Relaxed structures from a DFT study of the reaction O-Hf(NEtMe)3* + NH2 → O-Hf(NEtMe)2(NMeCHMe)* + NH3 (hydrogen abstraction by a radical; following O-H* + Hf(NEtMe)4 → O-Hf(NEtMe)3* + HNEtMe; the grafted Hf is bonded to one O and one OH of the surface) on α-cristobalite SiO2(101) with 4.9 single silanols per nm²

They can include metastable forms and reference structures, such as a clean host or a free molecule. Learned potentials proposed many of the starting structures, and made any amorphous part.

A slab (C9H38HfN3O64Si32, net moment 1 μB), relaxed in r2SCAN+rVV10 with the first 40 atoms held:
147
Lattice="12.8567 0 0 -2.0524 12.6918 0 0 0 27.5" pbc="T T F"
H 7.08 2.814 6
H 3.353 5.987 6
H -0.375 9.16 6
H 8.755 12.333 6
H 1.73 0.184 6.474
H 10.859 3.357 6.474
H 7.132 6.53 6.474
H 3.405 9.703 6.474
O 5.86 1.102 7.332
O 2.133 4.275 7.332
O 11.262 7.448 7.332
O 7.535 10.621 7.332
Si 6.589 2.542 7.355
Si 2.862 5.715 7.355
Si -0.866 8.888 7.355
Si 8.264 12.061 7.355
Si 2.254 0.295 7.843
O 9.267 0.518 7.773
Si 11.383 3.467 7.843
O 5.539 3.691 7.773
Si 7.656 6.64 7.843
O 1.812 6.864 7.773
Si 3.929 9.813 7.843
O 10.941 10.037 7.773
O 0 2.816 7.898
O 9.129 5.989 7.898
O 5.402 9.162 7.898
O 1.675 12.335 7.898
Si 5.232 0.017 8.345
O 2.383 1.84 8.29
Si 1.505 3.19 8.345
O 11.512 5.013 8.29
Si 10.634 6.363 8.345
O 7.785 8.186 8.29
Si 6.907 9.536 8.345
O 4.058 11.358 8.29
O 7.806 2.577 8.414
O 4.078 5.75 8.414
O 0.351 8.923 8.414
O 9.481 12.096 8.414
Si 9.107 1.72 8.852
O 10.407 2.677 8.864
Si 5.379 4.892 8.852
O 6.68 5.849 8.863
Si 1.65 8.063 8.85
O 2.952 9.021 8.863
Si 10.781 11.238 8.853
O -0.776 12.196 8.863
O 5.222 0.68 9.815
O 1.521 3.827 9.825
O 10.653 7.001 9.826
O 6.913 10.186 9.825
O 1.463 7.457 10.335
O 10.594 10.659 10.348
O 8.934 1.141 10.354
O 5.2 4.318 10.352
O 9.195 5.341 11.246
O 5.466 8.514 11.229
O 1.707 11.721 11.224
Si 4.54 0.445 11.257
O 0.065 2.174 11.257
Si 0.853 3.592 11.27
Si 9.981 6.758 11.266
Si 6.255 9.925 11.27
O 3.555 1.662 11.636
O -0.166 4.805 11.593
O 8.959 7.963 11.6
O 5.228 11.118 11.648
Si 9.408 1.358 11.889
Si 5.666 4.539 11.887
Si 1.936 7.701 11.865
Si 11.082 10.862 11.882
O 3.405 7.085 12.133
O -0.31 10.244 12.128
O 10.872 0.75 12.17
O 7.133 3.919 12.156
O 2.063 9.271 12.184
O 5.744 0.46 12.346
O 9.511 2.923 12.264
O 5.797 6.107 12.25
O -1.664 12.429 12.257
Si 12.427 1.12 12.393
O 2 3.622 12.404
Si 8.68 4.301 12.384
O 11.137 6.781 12.399
Si 4.949 7.474 12.368
O 7.418 9.951 12.393
Si 1.242 10.655 12.371
Si -0.387 5.929 12.741
Si 8.743 9.09 12.744
Si 5.001 12.299 12.72
O 8.34 0.572 12.827
Si 3.331 2.781 12.801
O 4.607 3.783 12.841
O 0.878 6.933 12.825
O 10.015 10.082 12.82
O 5.168 8.163 13.829
O 1.574 11.287 13.795
O -0.184 1.781 13.863
O 8.914 4.975 13.851
H 6.114 1.741 14.244
H 0.732 1.772 14.18
O 3.007 2.127 14.231
H 9.825 4.944 14.176
O -0.726 5.212 14.166
H 6.068 8.128 14.181
O 8.397 8.383 14.171
O 4.617 11.669 14.2
H 8.792 7.523 14.348
H -0.299 4.369 14.351
H 4.986 10.809 14.439
H 2.603 8.646 14.781
H 3.71 1.738 14.859
H -1.054 10.365 15.03
H 1.844 0.022 15.193
C 6.03 1.885 15.319
H 10.501 11.54 15.269
H 5.877 2.96 15.472
Hf 2.455 11.76 15.511
C -1.481 11.081 15.736
H 6.992 1.62 15.779
C 2.497 8.39 15.846
N 4.918 1.109 15.877
H 2.584 7.307 15.924
H 1.472 8.669 16.132
C -0.449 12.143 16.097
N 3.608 10.44 16.609
H 11.033 10.531 16.613
N 0.794 11.608 16.647
H 4.117 3.62 16.715
C 3.519 9.078 16.67
H 1.164 0.171 16.808
H 2.734 2.547 16.936
H 5.645 10.68 17.157
C 4.64 1.575 17.253
C 3.727 2.794 17.314
H 4.214 8.535 17.302
H 4.652 12.136 17.301
C 4.647 11.049 17.43
H 5.595 1.803 17.747
H 4.178 0.765 17.824
H -0.071 10.206 17.99
C 0.632 11.048 17.971
H 3.626 3.143 18.344
H 1.59 10.682 18.343
H 4.488 10.839 18.494
H 0.253 11.801 18.68

A slab (C9H38HfN3O64Si32, net moment 1 μB), relaxed in r2SCAN+rVV10 with the first 40 atoms held:
147
Lattice="12.8567 0 0 -2.0524 12.6918 0 0 0 27.5" pbc="T T F"
H 7.08 2.814 6
H 3.353 5.987 6
H -0.375 9.16 6
H 8.755 12.333 6
H 1.73 0.184 6.474
H 10.859 3.357 6.474
H 7.132 6.53 6.474
H 3.405 9.703 6.474
O 5.86 1.102 7.332
O 2.133 4.275 7.332
O 11.262 7.448 7.332
O 7.535 10.621 7.332
Si 6.589 2.542 7.355
Si 2.862 5.715 7.355
Si -0.866 8.888 7.355
Si 8.264 12.061 7.355
Si 2.254 0.295 7.843
O 9.267 0.518 7.773
Si 11.383 3.467 7.843
O 5.539 3.691 7.773
Si 7.656 6.64 7.843
O 1.812 6.864 7.773
Si 3.929 9.813 7.843
O 10.941 10.037 7.773
O 0 2.816 7.898
O 9.129 5.989 7.898
O 5.402 9.162 7.898
O 1.675 12.335 7.898
Si 5.232 0.017 8.345
O 2.383 1.84 8.29
Si 1.505 3.19 8.345
O 11.512 5.013 8.29
Si 10.634 6.363 8.345
O 7.785 8.186 8.29
Si 6.907 9.536 8.345
O 4.058 11.358 8.29
O 7.806 2.577 8.414
O 4.078 5.75 8.414
O 0.351 8.923 8.414
O 9.481 12.096 8.414
Si 1.651 8.062 8.85
Si 9.106 1.72 8.851
O 10.407 2.676 8.864
Si 5.379 4.892 8.851
O 6.68 5.85 8.863
O 2.952 9.021 8.863
Si 10.781 11.238 8.854
O -0.776 12.195 8.863
O 5.229 0.693 9.809
O 1.524 3.824 9.826
O 10.658 7 9.826
O 6.907 10.184 9.827
O 5.201 4.315 10.349
O 1.471 7.444 10.331
O 8.927 1.143 10.353
O 10.586 10.665 10.353
Si 4.542 0.447 11.247
O 9.194 5.346 11.247
O 1.72 11.718 11.185
O 0.064 2.175 11.259
Si 0.858 3.589 11.272
Si 9.987 6.759 11.267
O 5.476 8.516 11.255
Si 6.262 9.929 11.28
O 3.549 1.654 11.636
O -0.16 4.805 11.592
O 8.973 7.97 11.6
O 5.236 11.119 11.667
Si 9.409 1.36 11.885
Si 5.669 4.532 11.884
Si 1.941 7.695 11.86
Si 11.087 10.864 11.884
O 7.137 3.914 12.15
O 3.409 7.084 12.147
O -0.3 10.249 12.103
O 10.872 0.745 12.153
O 5.801 6.1 12.25
O 2.071 9.269 12.156
O 5.743 0.465 12.34
O 9.519 2.925 12.261
Si 1.253 10.655 12.333
O -1.661 12.431 12.264
Si 12.424 1.12 12.392
O 2.005 3.618 12.405
Si 8.683 4.3 12.381
O 11.141 6.775 12.402
Si 4.955 7.466 12.383
O 7.436 9.96 12.393
Si -0.38 5.925 12.741
Si 8.757 9.095 12.747
Si 5 12.312 12.725
O 8.342 0.582 12.83
Si 3.333 2.775 12.803
O 4.612 3.775 12.836
O 0.882 6.935 12.822
O 10.032 10.082 12.837
O 1.603 11.3 13.745
O 8.913 4.974 13.85
O -0.204 1.785 13.861
O 5.18 8.133 13.855
O 3.017 2.126 14.236
H 9.822 4.939 14.178
O -0.708 5.204 14.166
H 6.095 8.127 14.17
O 8.399 8.376 14.166
O 4.601 11.705 14.211
H 0.676 1.672 14.252
H 6.114 1.818 14.253
H -0.293 4.35 14.333
H 8.783 7.508 14.33
H 5.002 10.877 14.505
H 2.618 8.697 14.733
H -0.484 12.233 14.77
H 3.713 1.731 14.853
C 6.028 1.932 15.332
H 5.811 2.992 15.515
Hf 2.452 11.766 15.469
C 2.255 8.527 15.75
H 7.006 1.71 15.78
C -0.551 12.054 15.836
H 10.23 12.471 15.814
N 4.969 1.079 15.87
H 2.085 7.456 15.862
H 1.291 9.033 15.865
N 0.629 11.718 16.463
C -1.846 12.248 16.541
H 4.216 8.482 16.627
N 3.504 10.455 16.621
C 3.271 9.03 16.761
H 3.735 3.346 16.852
H 2.611 1.998 17.043
H 10.691 11.365 17.107
H 0.226 0.39 17.261
C 4.68 1.439 17.272
H 5.509 10.429 17.312
C 3.538 2.434 17.42
H 4.718 12.011 17.358
C 4.551 10.938 17.5
H 5.595 1.841 17.729
H 2.927 8.805 17.784
H 4.433 0.54 17.851
C 0.515 11.339 17.865
H -0.17 10.493 17.996
H 1.492 11.039 18.244
H 3.393 2.708 18.467
H 0.145 12.164 18.485
H 4.304 10.778 18.56

A slab (C9H38HfN3O64Si32, net moment 1 μB), relaxed in r2SCAN+rVV10 with the first 40 atoms held:
147
Lattice="12.8567 0 0 -2.0524 12.6918 0 0 0 27.5" pbc="T T F"
H 7.08 2.814 6
H 3.353 5.987 6
H -0.375 9.16 6
H 8.755 12.333 6
H 1.73 0.184 6.474
H 10.859 3.357 6.474
H 7.132 6.53 6.474
H 3.405 9.703 6.474
O 5.86 1.102 7.332
O 2.133 4.275 7.332
O 11.262 7.448 7.332
O 7.535 10.621 7.332
Si 6.589 2.542 7.355
Si 2.862 5.715 7.355
Si -0.866 8.888 7.355
Si 8.264 12.061 7.355
Si 2.254 0.294 7.843
O 9.266 0.518 7.774
Si 11.383 3.467 7.843
O 5.539 3.691 7.774
Si 7.656 6.64 7.843
O 1.812 6.864 7.774
Si 3.929 9.813 7.843
O 10.942 10.037 7.774
O 0 2.816 7.898
O 9.129 5.989 7.898
O 5.402 9.162 7.898
O 1.675 12.335 7.898
Si 5.232 0.017 8.345
O 2.383 1.84 8.29
Si 1.505 3.19 8.345
O 11.512 5.013 8.29
Si 10.634 6.363 8.345
O 7.785 8.186 8.29
Si 6.907 9.536 8.345
O 4.058 11.358 8.29
O 7.806 2.577 8.414
O 4.078 5.75 8.414
O 0.351 8.923 8.414
O 9.48 12.096 8.414
Si 9.106 1.719 8.852
O 10.407 2.676 8.865
Si 5.379 4.893 8.852
O 6.68 5.849 8.863
Si 1.651 8.063 8.851
O 2.952 9.021 8.863
Si 10.781 11.238 8.853
O -0.776 12.196 8.863
O 5.223 0.681 9.815
O 1.523 3.822 9.829
O 10.652 6.999 9.827
O 6.915 10.186 9.824
O 1.465 7.455 10.335
O 8.925 1.14 10.352
O 5.201 4.322 10.352
O 10.596 10.662 10.35
O 5.468 8.512 11.229
O 1.706 11.721 11.219
Si 4.54 0.444 11.256
O 0.062 2.17 11.26
Si 0.854 3.585 11.274
O 9.199 5.336 11.251
Si 9.983 6.754 11.268
Si 6.255 9.924 11.268
O 3.558 1.661 11.64
O -0.162 4.802 11.596
O 8.96 7.958 11.602
O 5.226 11.114 11.644
Si 9.403 1.352 11.885
Si 5.668 4.542 11.887
Si 1.937 7.699 11.865
Si 11.083 10.862 11.884
O 3.407 7.085 12.136
O -0.308 10.246 12.131
O 10.867 0.739 12.153
O 7.133 3.918 12.153
O 2.065 9.271 12.178
O 5.742 0.454 12.348
O 9.509 2.915 12.266
O 5.801 6.109 12.255
O -1.666 12.428 12.267
Si 12.418 1.116 12.392
O 1.997 3.609 12.413
Si 8.681 4.295 12.386
O 11.14 6.779 12.4
Si 4.95 7.475 12.371
O 7.419 9.949 12.391
Si 1.245 10.654 12.366
Si -0.384 5.927 12.743
Si 8.744 9.089 12.743
Si 4.999 12.292 12.72
O 8.339 0.565 12.826
Si 3.337 2.78 12.806
O 4.606 3.789 12.838
O 0.88 6.932 12.824
O 10.016 10.078 12.819
O 5.17 8.169 13.83
O 1.583 11.286 13.789
O -0.217 1.781 13.864
O 8.912 4.964 13.855
H 0.684 1.74 14.215
H 6.142 1.823 14.186
O 3.036 2.128 14.243
H 9.821 4.93 14.184
O -0.721 5.213 14.169
H 6.073 8.133 14.175
O 8.395 8.386 14.172
O 4.618 11.655 14.196
H -0.288 4.374 14.357
H 8.804 7.535 14.361
H 4.968 10.783 14.417
H 2.607 8.467 14.839
H 3.757 1.769 14.861
H -0.298 12.65 15.01
H -1.056 10.282 15.107
C 6.099 1.936 15.267
H 10.447 11.41 15.265
H 5.936 3.004 15.459
Hf 2.446 11.814 15.494
H 7.082 1.671 15.68
N 5.022 1.129 15.842
C -1.503 11.044 15.751
C 2.323 8.478 15.903
H 1.362 9.003 15.972
C -0.519 12.187 15.977
H 2.16 7.442 16.199
H 1.058 0.274 16.596
N 3.541 10.481 16.635
N 0.742 11.778 16.587
C 3.358 9.129 16.744
H 11.059 10.57 16.688
H 3.961 3.483 16.803
H 2.756 2.219 17.062
C 4.789 1.527 17.246
H 4.126 8.543 17.242
H 5.592 10.57 17.169
H 4.728 12.11 17.252
C 3.721 2.601 17.399
C 4.632 11.034 17.429
H 5.739 1.875 17.674
H 4.494 0.656 17.843
C 0.598 11.403 17.978
H -0.09 10.559 18.119
H 3.626 2.909 18.443
H 1.562 11.102 18.391
H 4.462 10.881 18.5
H 0.213 12.242 18.58
